Relaxed structures: I41/amd TiO2(112) on P-31m SrSb2O6(10-12)

2 cells of TiO2(112) on 1 of SrSb2O6(10-12), with [1-10] along [1-210]; the film is strained by −1.2% and −2.9% in the plane and +2.4% along its normal. The learned potential PET-MAD placed the film on the substrate, for up to three pairs of terminations. DFT then relaxed up to 6 Å on each side of the interface, with the rest of the substrate held and the rest of the film rigid, and the same atoms of each slab alone.

The interface (112 O, 16 Sb, 8 Sr and 32 Ti atoms), relaxed in r2SCAN+rVV10:
168
Lattice="5.2861 0 0 0 10.603 0 0 0 51.2" pbc="T T F"
O 2.019 6.416 6.885
O 3.182 9.715 6.894
Sb 2.913 7.898 7.558
O 1.011 0.944 7.694
Sr 2.601 4.292 8.012
O 4.485 7.19 8.225
O 3.613 1.902 8.258
Sb 2.609 0.16 8.529
O 1.994 8.863 9
O 0.602 3.425 9.156
Sb 5.278 1.492 9.295
O 4.269 10.4 9.589
O 3.609 4.824 10.123
O 1.643 0.798 10.194
Sr 5.269 8.167 10.253
O 1.004 5.806 10.658
Sb 5.278 4.102 10.946
O 4.623 2.235 11.06
O 3.295 7.29 11.562
Sb 2.633 5.421 11.75
O 1.636 3.708 12.008
O 0.996 8.791 12.422
Sr 2.643 1.441 12.508
O 4.29 4.694 12.594
O 3.639 9.764 12.99
Sb 2.643 8.06 13.277
O 1.992 6.184 13.464
O 0.651 0.651 13.86
Sb 0 9.378 14.047
O 4.29 7.674 14.334
O 3.639 2.141 14.731
Sr 0 5.394 14.817
O 1.647 8.647 14.903
O 0.996 3.114 15.299
Sb 0 1.41 15.586
O 4.636 10.137 15.773
O 3.294 4.604 16.169
Sb 2.643 2.728 16.356
O 1.647 1.024 16.643
O 0.996 6.094 17.039
Sr 2.643 9.347 17.125
O 4.29 1.997 17.211
O 3.639 7.067 17.608
Sb 2.643 5.363 17.895
O 1.992 3.487 18.082
O 0.651 8.557 18.478
Sb 0 6.681 18.665
O 4.29 4.977 18.952
O 3.639 10.047 19.348
Sr 0 2.697 19.434
O 1.645 5.939 19.519
O 1.009 0.419 19.862
Sb 0.004 9.324 20.189
O 4.632 7.447 20.371
O 3.224 1.971 20.842
Sb 2.633 0.069 20.951
O 1.643 8.948 21.265
Sr 2.675 6.631 21.752
O 4.328 10.049 21.752
O 1.012 3.375 21.875
O 3.616 4.351 22.562
O 1.977 0.702 22.721
Sb 2.638 2.582 22.671
O 0.857 5.694 23.258
O 4.227 7.835 23.266
O 4.345 2.123 23.539
Sb 0.013 3.884 23.529
Sr 5.209 10.246 23.939
O 1.531 2.899 24.397
Sb 5.139 6.831 24.525
O 4.641 4.998 25.157
O 1.145 8.073 25.161
O 3.055 9.908 25.571
O 3.828 7.288 25.945
O 3.639 2.107 26.009
O 2.037 4.82 25.961
Ti 2.189 3.112 26.603
Ti 2.391 8.42 26.636
Ti 3.42 5.598 26.83
Ti 3.402 0.541 26.912
O 1.849 1.222 27.473
O 3.418 3.94 27.813
O 2.323 6.754 27.755
O 0.772 8.642 27.933
O 0.804 3.307 28.016
O 4.975 5.917 28.04
O 3.309 9.342 27.962
O 4.764 0.717 28.186
Ti 0.939 7.005 29.047
Ti 0.903 1.684 29.117
Ti 4.866 4.333 29.083
Ti 4.82 9.587 29.07
O 4.946 2.63 30.136
O 0.903 5.271 30.071
O 4.898 7.901 30.065
O 0.92 10.553 30.05
O 2.307 1.972 30.371
O 2.24 7.301 30.45
O 3.541 4.639 30.47
O 3.587 9.956 30.544
Ti 2.165 0.299 31.455
Ti 3.604 2.951 31.458
Ti 2.165 5.6 31.455
Ti 3.604 8.252 31.458
O 3.5 1.269 32.472
O 2.264 3.921 32.474
O 3.5 6.57 32.472
O 2.264 9.222 32.474
O 0.857 0.605 32.834
O 4.905 3.259 32.836
O 0.857 5.907 32.834
O 4.905 8.561 32.836
Ti 4.808 1.573 33.845
Ti 0.961 4.225 33.847
Ti 4.808 6.874 33.845
Ti 0.961 9.527 33.847
O 0.857 2.543 34.861
O 4.907 5.195 34.863
O 0.857 7.845 34.861
O 4.907 10.496 34.863
O 3.5 1.88 35.223
O 2.262 4.534 35.226
O 3.5 7.181 35.223
O 2.262 9.835 35.226
Ti 3.604 0.198 36.237
Ti 2.165 2.847 36.234
Ti 3.604 5.5 36.237
Ti 2.165 8.149 36.234
O 2.264 1.168 37.252
O 3.5 3.818 37.251
O 2.264 6.469 37.252
O 3.5 9.119 37.251
O 4.905 0.507 37.615
O 0.857 3.154 37.612
O 4.905 5.808 37.615
O 0.857 8.455 37.612
Ti 0.961 1.473 38.626
Ti 4.808 4.122 38.623
Ti 0.961 6.774 38.626
Ti 4.808 9.423 38.623
O 4.87 2.444 39.622
O 0.894 5.095 39.623
O 4.87 7.746 39.622
O 0.894 10.396 39.623
O 2.239 1.845 39.996
O 3.524 4.493 39.992
O 2.239 7.146 39.996
O 3.524 9.794 39.992
Ti 2.239 0.134 40.994
Ti 3.531 2.787 40.996
Ti 2.239 5.436 40.994
Ti 3.531 8.088 40.996
O 3.487 1.163 42.07
O 2.281 3.814 42.07
O 3.487 6.464 42.07
O 2.281 9.116 42.07
O 0.897 0.544 42.279
O 4.872 3.197 42.279
O 0.897 5.845 42.279
O 4.872 8.498 42.279
Ti 5.01 1.357 43.327
Ti 0.757 4.008 43.33
Ti 5.01 6.658 43.327
Ti 0.757 9.309 43.33
O 0.823 2.51 44.328
O 4.942 5.162 44.328
O 0.823 7.811 44.328
O 4.942 10.463 44.328

The strained slab of I41/amd TiO2(112) alone (64 O and 32 Ti atoms), relaxed in r2SCAN+rVV10:
96
Lattice="5.2861 0 0 0 10.603 0 0 0 32" pbc="T T F"
O 3.445 1.962 6.713
O 2.294 4.613 6.713
O 3.445 7.263 6.714
O 2.295 9.914 6.713
Ti 3.394 0.461 7.704
Ti 2.346 3.112 7.704
Ti 3.393 5.763 7.705
Ti 2.346 8.414 7.704
O 2.236 1.263 8.777
O 3.504 3.913 8.776
O 2.236 6.564 8.777
O 3.503 9.215 8.778
O 4.925 0.633 8.951
O 0.816 3.284 8.953
O 4.924 5.935 8.952
O 0.815 8.585 8.951
Ti 0.887 1.681 10.043
Ti 4.855 4.332 10.04
Ti 0.886 6.982 10.043
Ti 4.855 9.633 10.04
O 4.873 2.616 11.045
O 0.868 5.267 11.044
O 4.873 7.918 11.045
O 0.868 10.569 11.044
O 2.213 2.014 11.417
O 3.527 4.664 11.417
O 2.213 7.316 11.417
O 3.528 9.966 11.417
Ti 2.153 0.326 12.414
Ti 3.592 2.978 12.417
Ti 2.153 5.627 12.414
Ti 3.592 8.28 12.417
O 3.488 1.296 13.43
O 2.251 3.948 13.432
O 3.488 6.598 13.43
O 2.251 9.249 13.432
O 0.844 0.632 13.792
O 4.893 3.287 13.795
O 0.844 5.934 13.792
O 4.893 8.588 13.795
Ti 4.796 1.6 14.803
Ti 0.949 4.253 14.806
Ti 4.796 6.902 14.803
Ti 0.949 9.554 14.806
O 0.845 2.57 15.82
O 4.894 5.222 15.821
O 0.845 7.872 15.82
O 4.894 10.524 15.821
O 3.487 1.907 16.181
O 2.25 4.561 16.184
O 3.487 7.208 16.181
O 2.25 9.862 16.184
Ti 3.592 0.225 17.195
Ti 2.153 2.874 17.192
Ti 3.592 5.527 17.195
Ti 2.153 8.176 17.192
O 2.251 1.195 18.211
O 3.488 3.845 18.209
O 2.251 6.496 18.211
O 3.488 9.146 18.209
O 4.893 0.534 18.573
O 0.844 3.181 18.571
O 4.893 5.835 18.573
O 0.844 8.482 18.571
Ti 0.949 1.5 19.585
Ti 4.796 4.149 19.582
Ti 0.949 6.801 19.585
Ti 4.796 9.45 19.582
O 4.858 2.471 20.581
O 0.881 5.122 20.581
O 4.858 7.773 20.581
O 0.881 10.423 20.581
O 2.226 1.872 20.955
O 3.511 4.52 20.95
O 2.226 7.173 20.955
O 3.511 9.821 20.95
Ti 2.227 0.161 21.953
Ti 3.518 2.814 21.954
Ti 2.227 5.463 21.953
Ti 3.518 8.116 21.954
O 3.474 1.19 23.028
O 2.269 3.841 23.028
O 3.474 6.491 23.028
O 2.269 9.143 23.028
O 0.884 0.571 23.238
O 4.859 3.224 23.238
O 0.884 5.872 23.238
O 4.859 8.526 23.238
Ti 4.998 1.384 24.285
Ti 0.745 4.035 24.288
Ti 4.998 6.686 24.285
Ti 0.745 9.336 24.288
O 0.81 2.537 25.286
O 4.93 5.189 25.286
O 0.81 7.839 25.286
O 4.93 10.49 25.286
